Relaxed structures from a DFT study of CCHCHCHC adsorbed on Al-terminated Al3Ta(110)

They can include metastable forms and reference structures, such as a clean host or a free molecule. Learned potentials proposed many of the starting structures, and made any amorphous part.

A slab (Al66C5H3Ta18), relaxed in rev-vdW-DF2 with the first 48 atoms held:
92
Lattice="10.8783 0 0 -2.7196 12.8247 0 0 0 25" pbc="T T F"
Al 1.36 2.138 6
Al 4.079 2.138 6
Al 6.799 2.138 6
Al 9.518 2.138 6
Al -1.36 6.412 6
Al 1.36 6.412 6
Al 4.079 6.412 6
Al 6.799 6.412 6
Al -1.36 10.687 6
Al 1.36 10.687 6
Al 4.079 10.687 6
Al 6.799 10.687 6
Al 0 0 7.36
Ta 2.72 0 7.36
Al 5.439 0 7.36
Ta 8.159 0 7.36
Ta 0 4.275 7.36
Al 2.72 4.275 7.36
Ta 5.439 4.275 7.36
Al 8.159 4.275 7.36
Al 0 8.55 7.36
Ta 2.72 8.55 7.36
Al 5.439 8.55 7.36
Ta 8.159 8.55 7.36
Al 1.36 2.138 8.72
Al 4.079 2.138 8.72
Al 6.799 2.138 8.72
Al 9.518 2.138 8.72
Al -1.36 6.412 8.72
Al 1.36 6.412 8.72
Al 4.079 6.412 8.72
Al 6.799 6.412 8.72
Al -1.36 10.687 8.72
Al 1.36 10.687 8.72
Al 4.079 10.687 8.72
Al 6.799 10.687 8.72
Ta 0 0 10.079
Al 2.72 0 10.079
Ta 5.439 0 10.079
Al 8.159 0 10.079
Al 0 4.275 10.079
Ta 2.72 4.275 10.079
Al 5.439 4.275 10.079
Ta 8.159 4.275 10.079
Ta 0 8.55 10.079
Al 2.72 8.55 10.079
Ta 5.439 8.55 10.079
Al 8.159 8.55 10.079
Al 6.791 2.137 11.402
Al 9.526 2.139 11.405
Al 1.36 6.412 11.401
Al 4.087 6.415 11.403
Al 6.799 6.412 11.405
Al 9.511 6.41 11.403
Al 4.072 10.686 11.404
Al 6.807 10.688 11.402
Al 1.369 2.115 11.464
Al 4.071 2.113 11.464
Al -1.351 10.711 11.462
Al 1.35 10.71 11.466
Ta 8.157 0 12.754
Ta -0.006 4.299 12.776
Ta 5.446 4.285 12.768
Ta 2.724 8.526 12.776
Ta 8.151 8.54 12.768
Al 2.721 4.318 12.909
Al -0.003 8.507 12.909
Al 10.838 0.003 12.974
Al 8.157 4.281 12.999
Al 5.44 8.544 12.999
Al 2.756 12.822 12.974
Ta 2.718 0 13.201
Al 6.843 2.14 14.041
Al 9.473 2.14 14.046
Al 6.798 6.412 14.044
Al 4.122 10.684 14.045
Al 6.752 10.685 14.042
Al 1.224 2.283 14.118
Al 4.209 2.284 14.12
Al 1.36 6.412 14.064
Al 4.093 6.413 14.056
Al 9.503 6.412 14.055
Al -1.492 10.543 14.116
Al 1.492 10.539 14.122
C 2.718 1.346 14.987
C 0 11.479 14.987
C 2.701 1.214 16.392
C -0.02 11.612 16.392
H 2.704 2.127 17.004
H -0.02 10.698 17.004
C 2.685 0 17.082
H 2.673 0 18.174

A slab (Al66C5H3Ta18), relaxed in rev-vdW-DF2 with the first 48 atoms held:
92
Lattice="10.8783 0 0 -2.7196 12.8247 0 0 0 25" pbc="T T F"
Al 1.36 2.138 6
Al 4.079 2.138 6
Al 6.799 2.138 6
Al 9.518 2.138 6
Al -1.36 6.412 6
Al 1.36 6.412 6
Al 4.079 6.412 6
Al 6.799 6.412 6
Al -1.36 10.687 6
Al 1.36 10.687 6
Al 4.079 10.687 6
Al 6.799 10.687 6
Al 0 0 7.36
Ta 2.72 0 7.36
Al 5.439 0 7.36
Ta 8.159 0 7.36
Ta 0 4.275 7.36
Al 2.72 4.275 7.36
Ta 5.439 4.275 7.36
Al 8.159 4.275 7.36
Al 0 8.55 7.36
Ta 2.72 8.55 7.36
Al 5.439 8.55 7.36
Ta 8.159 8.55 7.36
Al 1.36 2.138 8.72
Al 4.079 2.138 8.72
Al 6.799 2.138 8.72
Al 9.518 2.138 8.72
Al -1.36 6.412 8.72
Al 1.36 6.412 8.72
Al 4.079 6.412 8.72
Al 6.799 6.412 8.72
Al -1.36 10.687 8.72
Al 1.36 10.687 8.72
Al 4.079 10.687 8.72
Al 6.799 10.687 8.72
Ta 0 0 10.079
Al 2.72 0 10.079
Ta 5.439 0 10.079
Al 8.159 0 10.079
Al 0 4.275 10.079
Ta 2.72 4.275 10.079
Al 5.439 4.275 10.079
Ta 8.159 4.275 10.079
Ta 0 8.55 10.079
Al 2.72 8.55 10.079
Ta 5.439 8.55 10.079
Al 8.159 8.55 10.079
Al 1.384 2.141 11.401
Al 6.815 2.139 11.4
Al 9.544 2.119 11.405
Al 4.101 2.15 11.424
Al -1.345 6.405 11.446
Al 4.081 6.417 11.425
Al 6.804 6.43 11.444
Al -1.364 10.687 11.408
Al 1.35 10.685 11.406
Al 4.062 10.7 11.41
Al 6.793 10.699 11.408
Al 1.359 6.397 11.463
Ta 8.159 0.024 12.808
Al 8.237 4.186 12.816
Ta 0.069 4.252 12.814
Ta 5.503 4.295 12.846
Ta 2.676 8.563 12.781
Ta 8.126 8.567 12.761
Ta 0.009 12.81 12.795
Al 5.376 8.638 12.932
Al 0.009 0.003 13.014
Al 2.777 4.302 13.011
Al -0.035 8.543 12.96
Al 2.713 12.802 12.982
Al 1.422 2.117 14.02
Al 6.777 2.075 14.025
Al -1.392 10.672 14.049
Al 4.103 2.136 14.07
Al 9.549 2.157 14.091
Al 9.166 6.431 14.121
Al 4.019 6.457 14.085
Al 1.351 10.688 14.056
Al 4.058 10.698 14.063
Al 6.784 10.693 14.059
Al 1.43 6.425 14.167
Al 6.573 6.632 14.177
C 7.615 5.038 14.556
C -0.156 5.529 14.851
C -0.378 4.347 15.58
C 7.934 4.211 15.69
H 0.483 3.847 16.056
C 9.22 3.819 16.066
H 7.115 3.801 16.302
H 9.299 3.161 16.939
